Relaxed structures: monolayer Sb2Te3 on Pt(110)

The learned potential PET-MAD placed the sheet on the contact. DFT then relaxed the sheet and the contact's outer planes.

The sheet on a slab of the contact (Pt84Sb20Te30), relaxed in r2SCAN+rVV10:
134
Lattice="-8.5266 0 0 -2.1317 -18.4607 0 0 0 30.5444" pbc="T T F"
Pt -4.492 -17.801 7.078
Pt -9.212 -16.483 7.078
Pt -5.405 -15.164 7.078
Pt -1.599 -13.845 7.078
Pt -6.319 -12.527 7.078
Pt -2.512 -11.208 7.078
Pt -7.232 -9.89 7.078
Pt -3.426 -8.571 7.078
Pt -8.146 -7.252 7.078
Pt -4.339 -5.934 7.078
Pt -0.533 -4.615 7.078
Pt -5.253 -3.297 7.078
Pt -1.447 -1.978 7.078
Pt -6.167 -0.659 7.078
Pt -6.852 -17.142 8.173
Pt -3.045 -15.823 8.173
Pt -7.765 -14.505 8.173
Pt -3.959 -13.186 8.173
Pt -8.679 -11.868 8.173
Pt -4.872 -10.549 8.173
Pt -1.066 -9.23 8.173
Pt -5.786 -7.912 8.173
Pt -1.979 -6.593 8.173
Pt -6.7 -5.274 8.173
Pt -2.893 -3.956 8.173
Pt -7.613 -2.637 8.173
Pt -3.807 -1.319 8.173
Pt 0 0 8.173
Pt -4.492 -17.801 9.694
Pt -9.212 -16.483 9.694
Pt -5.405 -15.164 9.694
Pt -1.599 -13.845 9.694
Pt -6.319 -12.527 9.694
Pt -2.512 -11.208 9.694
Pt -7.232 -9.89 9.694
Pt -3.426 -8.571 9.694
Pt -8.146 -7.252 9.694
Pt -4.339 -5.934 9.694
Pt -0.533 -4.615 9.694
Pt -5.253 -3.297 9.694
Pt -1.447 -1.978 9.694
Pt -6.167 -0.659 9.694
Pt -6.852 -17.142 11.032
Pt -3.045 -15.823 11.032
Pt -7.765 -14.505 11.032
Pt -3.959 -13.186 11.032
Pt -8.679 -11.868 11.032
Pt -4.872 -10.549 11.032
Pt -1.066 -9.23 11.032
Pt -5.786 -7.912 11.032
Pt -1.979 -6.593 11.032
Pt -6.7 -5.274 11.032
Pt -2.893 -3.956 11.032
Pt -7.613 -2.637 11.032
Pt -3.807 -1.319 11.032
Pt 0 0 11.032
Pt -4.494 -17.809 12.301
Pt -8.123 -7.265 12.331
Pt -9.177 -16.475 12.444
Pt -5.362 -15.131 12.385
Pt -1.616 -13.901 12.396
Pt -6.302 -12.53 12.406
Pt -2.514 -11.203 12.396
Pt -7.207 -9.929 12.388
Pt -3.438 -8.56 12.355
Pt -4.383 -5.929 12.42
Pt -0.56 -4.612 12.416
Pt -5.267 -3.279 12.446
Pt -1.438 -1.993 12.404
Pt -6.197 -0.644 12.428
Pt -2.913 -3.903 13.697
Pt -7.614 -2.624 13.704
Pt -6.884 -17.136 13.766
Pt -2.985 -15.787 13.812
Pt -8.804 -12.049 13.796
Pt -4.851 -10.607 13.832
Pt -2.114 -6.533 13.829
Pt -6.721 -5.224 13.753
Pt -3.814 -1.335 13.772
Pt -0.017 -0.014 13.796
Pt -7.619 -14.488 13.854
Pt -3.901 -13.194 13.867
Pt -9.45 -9.342 13.867
Pt -5.75 -7.943 13.988
Te -4.528 -17.624 14.889
Te -8.289 -7.178 14.924
Te -3.254 -8.76 14.997
Sb -7.212 -10.404 15.1
Te -5.939 -13.379 15.513
Te -2.055 -12.531 15.588
Te -8.108 -16.316 15.889
Te -2.141 -4.894 15.949
Te -8.297 -1.573 15.953
Sb -2.298 -15.314 16.222
Te -6.019 -5.024 16.196
Te -4.27 -1.699 16.272
Sb -5.907 -8.023 16.709
Sb -4.368 -10.838 17.46
Sb -8.286 -4.059 17.728
Sb -6.368 -0.267 17.744
Sb -5.92 -15.328 17.808
Sb -2.061 -0.421 17.853
Sb -1.909 -7.626 18.136
Sb -4.003 -4.006 18.141
Te -2.032 -10.328 19.12
Te -8.113 -14.164 19.316
Te -3.94 -14.007 19.632
Te -6.309 -10.383 19.552
Te -4.133 -6.648 19.631
Te -8.273 -6.649 19.686
Te -1.912 -2.697 19.814
Te -6.242 -17.749 19.942
Te -10.503 -17.596 19.852
Te -6.264 -2.846 19.899
Sb -6.143 -12.884 21.267
Sb -4.208 -9.265 21.407
Sb -8.286 -16.318 21.665
Sb -4.098 -16.295 21.704
Sb -8.388 -9.124 21.741
Sb -1.831 -12.771 21.817
Sb -1.915 -5.452 21.761
Sb -6.23 -5.196 21.848
Sb -8.323 -1.374 21.813
Sb -4.05 -1.543 21.883
Te -4.025 -11.578 23.182
Te -6.186 -8.104 23.235
Te -1.986 -7.917 23.284
Te -6.216 -15.105 23.373
Te -8.26 -11.571 23.361
Te -1.946 -15.075 23.47
Te -4.068 -4.328 23.507
Te -8.377 -4.22 23.46
Te -6.23 -0.258 23.513
Te -1.94 -0.314 23.546

The sheet on a slab of the contact (Pt98Sb20Te30), relaxed in r2SCAN+rVV10:
148
Lattice="-8.5266 0 0 -2.1317 -18.4607 0 0 0 31.9614" pbc="T T F"
Pt -6.852 -17.142 7.073
Pt -3.045 -15.823 7.073
Pt -7.765 -14.505 7.073
Pt -3.959 -13.186 7.073
Pt -8.679 -11.868 7.073
Pt -4.872 -10.549 7.073
Pt -1.066 -9.23 7.073
Pt -5.786 -7.912 7.073
Pt -1.979 -6.593 7.073
Pt -6.7 -5.274 7.073
Pt -2.893 -3.956 7.073
Pt -7.613 -2.637 7.073
Pt -3.807 -1.319 7.073
Pt 0 0 7.073
Pt -4.492 -17.801 8.166
Pt -9.212 -16.483 8.166
Pt -5.405 -15.164 8.166
Pt -1.599 -13.845 8.166
Pt -6.319 -12.527 8.166
Pt -2.512 -11.208 8.166
Pt -7.232 -9.89 8.166
Pt -3.426 -8.571 8.166
Pt -8.146 -7.252 8.166
Pt -4.339 -5.934 8.166
Pt -0.533 -4.615 8.166
Pt -5.253 -3.297 8.166
Pt -1.447 -1.978 8.166
Pt -6.167 -0.659 8.166
Pt -6.852 -17.142 9.694
Pt -3.045 -15.823 9.694
Pt -7.765 -14.505 9.694
Pt -3.959 -13.186 9.694
Pt -8.679 -11.868 9.694
Pt -4.872 -10.549 9.694
Pt -1.066 -9.23 9.694
Pt -5.786 -7.912 9.694
Pt -1.979 -6.593 9.694
Pt -6.7 -5.274 9.694
Pt -2.893 -3.956 9.694
Pt -7.613 -2.637 9.694
Pt -3.807 -1.319 9.694
Pt 0 0 9.694
Pt -4.492 -17.801 11.014
Pt -9.212 -16.483 11.014
Pt -5.405 -15.164 11.014
Pt -1.599 -13.845 11.014
Pt -6.319 -12.527 11.014
Pt -2.512 -11.208 11.014
Pt -7.232 -9.89 11.014
Pt -3.426 -8.571 11.014
Pt -8.146 -7.252 11.014
Pt -4.339 -5.934 11.014
Pt -0.533 -4.615 11.014
Pt -5.253 -3.297 11.014
Pt -1.447 -1.978 11.014
Pt -6.167 -0.659 11.014
Pt -6.852 -17.142 12.389
Pt -3.045 -15.823 12.389
Pt -7.765 -14.505 12.389
Pt -3.959 -13.186 12.389
Pt -8.679 -11.868 12.389
Pt -4.872 -10.549 12.389
Pt -1.066 -9.23 12.389
Pt -5.786 -7.912 12.389
Pt -1.979 -6.593 12.389
Pt -6.7 -5.274 12.389
Pt -2.893 -3.956 12.389
Pt -7.613 -2.637 12.389
Pt -3.807 -1.319 12.389
Pt 0 0 12.389
Pt -7.233 -9.88 13.662
Pt -6.204 -0.663 13.687
Pt -4.509 -17.785 13.791
Pt -9.245 -16.447 13.789
Pt -5.411 -15.189 13.83
Pt -10.092 -13.795 13.827
Pt -6.303 -12.567 13.786
Pt -2.532 -11.192 13.827
Pt -3.415 -8.586 13.809
Pt -8.102 -7.194 13.775
Pt -4.309 -5.969 13.786
Pt -9.05 -4.571 13.774
Pt -5.253 -3.323 13.776
Pt -1.506 -1.974 13.774
Pt -3.017 -15.765 15.046
Pt -3.943 -13.2 15.038
Pt -6.918 -17.148 15.123
Pt -7.743 -14.502 15.079
Pt -8.646 -11.877 15.116
Pt -1.097 -9.196 15.128
Pt -1.964 -6.582 15.133
Pt -2.249 -18.429 15.166
Pt -4.877 -10.575 15.165
Pt -5.713 -7.855 15.184
Pt -6.614 -5.236 15.226
Pt -2.869 -3.985 15.198
Pt -7.673 -2.663 15.176
Pt -3.869 -1.367 15.152
Te -7.237 -9.745 16.235
Te -6.276 -0.676 16.295
Te -8.591 -6.006 16.781
Te -4.755 -4.473 16.882
Sb -0.995 -3.237 16.862
Te -2.193 -0.461 16.878
Te -6.736 -15.695 17.279
Te -4.652 -12.225 17.334
Te -2.417 -8.756 17.337
Te -2.508 -16.028 17.541
Sb -4.948 -7.279 17.547
Te -9.087 -12.433 17.582
Sb -6.428 -18.229 19.051
Sb -6.926 -3.053 19.093
Sb -8.899 -14.888 19.156
Sb -4.478 -14.654 19.197
Sb -2.671 -11.099 19.195
Sb -8.44 -0.439 19.235
Sb -6.948 -11.18 19.253
Sb -8.916 -7.681 19.296
Te -2.439 -6.378 20.837
Te -4.681 -2.562 20.852
Te -8.828 -17.397 20.998
Te -4.603 -17.255 20.992
Te -0.554 -2.661 20.987
Te -6.712 -6.364 21.074
Te -2.491 -13.627 21.223
Te -6.81 -13.492 21.155
Te -4.699 -9.868 21.221
Te -8.945 -10.065 21.33
Sb -8.875 -5.248 22.8
Sb -6.79 -1.484 22.903
Sb -4.639 -5 23.01
Sb -6.695 -16.107 23.125
Sb -4.659 -12.22 23.071
Sb -6.78 -8.624 23.095
Sb -2.569 -8.65 23.093
Sb -2.445 -16.073 23.196
Sb -2.533 -1.345 23.168
Sb -8.873 -12.331 23.303
Te -6.735 -3.853 24.605
Te -2.506 -3.795 24.677
Te -0.392 -0.264 24.742
Te -4.741 -0.159 24.671
Te -4.646 -14.965 24.795
Te -8.937 -7.372 24.768
Te -4.638 -7.363 24.803
Te -8.918 -15.072 24.912
Te -6.761 -11.152 24.916
Te -2.566 -11.056 24.868
